Relaxed structures: R-3m SmSI(0001) on R-3c Al2O3(0001)

1 cell of SmSI(0001) on 1 of Al2O3(0001), with [2-1-10] along [1-210]; the film is strained by +4.2% and +4.2% in the plane and −3.1% along its normal. The learned potential PET-MAD placed the film on the substrate, for up to three pairs of terminations. DFT then relaxed up to 6 Å on each side of the interface, with the rest of the substrate held and the rest of the film rigid, and the same atoms of each slab alone.

The interface (16 Al, 4 I, 24 O, 4 S and 4 Sm atoms), relaxed in r2SCAN+rVV10:
52
Lattice="4.7491 0 0 -2.3745 4.1128 0 0 0 50.4" pbc="T T F"
Al 0.001 2.742 7.184
O 3.249 0.062 7.376
O 0.804 1.268 7.377
O 3.071 2.781 7.376
Al 2.375 1.37 8.259
Al 0 0 8.523
O 1.637 0.089 9.523
O 3.853 1.371 9.524
O 1.634 2.649 9.523
Al 0 2.741 10.398
Al 2.374 1.371 10.855
O 0.727 1.482 11.7
O -1.454 2.742 11.7
O 0.727 4.001 11.7
Al 0 0 12.539
Al 0 2.742 13.021
O 1.454 0 13.859
O -0.727 1.26 13.859
O 1.647 2.853 13.859
Al 2.374 1.371 14.697
Al 0 0 15.18
O 3.102 0.111 16.018
O 0.92 1.371 16.018
O 3.102 2.631 16.018
Al 0 2.742 16.856
Al 2.374 1.371 17.338
O -0.727 1.482 18.177
O 1.454 2.742 18.177
O -0.727 4.001 18.177
Al 0 0 19.023
Al 0 2.742 19.481
O 3.273 0 20.355
O 0.738 1.278 20.354
O -1.636 2.835 20.355
Al 2.375 1.371 21.355
Al 0 0 21.619
O 1.569 0.104 22.504
O 3.875 1.306 22.505
O 1.681 2.703 22.504
Al 0 2.742 22.702
I 0.013 2.745 25.692
Sm 2.388 1.375 27.558
S 0.013 0.004 28.221
S 2.387 1.375 30.3
Sm 0.013 0.004 30.979
I 0.012 2.746 32.907
I 2.387 1.376 36.205
Sm 0.013 0.004 38.134
S 0.013 2.746 38.812
S 0.014 0.002 40.829
Sm 0.014 2.74 41.466
I 2.387 1.371 43.312

The strained slab of R-3m SmSI(0001) alone (4 I, 4 S and 4 Sm atoms), relaxed in r2SCAN+rVV10:
12
Lattice="4.7491 0 0 -2.3745 4.1128 0 0 0 30.72" pbc="T T F"
I 0.017 2.747 6.457
Sm 2.391 1.376 8.366
S 0.017 0.005 9.025
S 2.391 1.377 11.105
Sm 0.017 0.006 11.783
I 0.016 2.748 13.712
I 2.391 1.377 17.009
Sm 0.017 0.006 18.938
S 0.017 2.748 19.616
S 0.018 0.004 21.634
Sm 0.018 2.742 22.27
I 2.391 1.373 24.116
